Relaxed structures from a DFT study of the gas-phase insertion SiHCl3 + SiH2 → SiH3SiCl3

They can include metastable forms and fragments. Learned potentials proposed many of the starting structures.

An intermediate (3 Cl, 3 H and 2 Si atoms, singlet), relaxed in ωB97X-D3(BJ):
8
pbc="F F F"
Cl 1.683 -0.369 1.542
Si 0.51 -0.112 -0.118
H -0.965 -0.888 0.808
Cl 1.426 1.355 -1.217
Cl 0.722 -1.831 -1.213
Si -1.742 0.385 0.405
H -1.135 0.248 -1.01
H -0.499 1.212 0.803
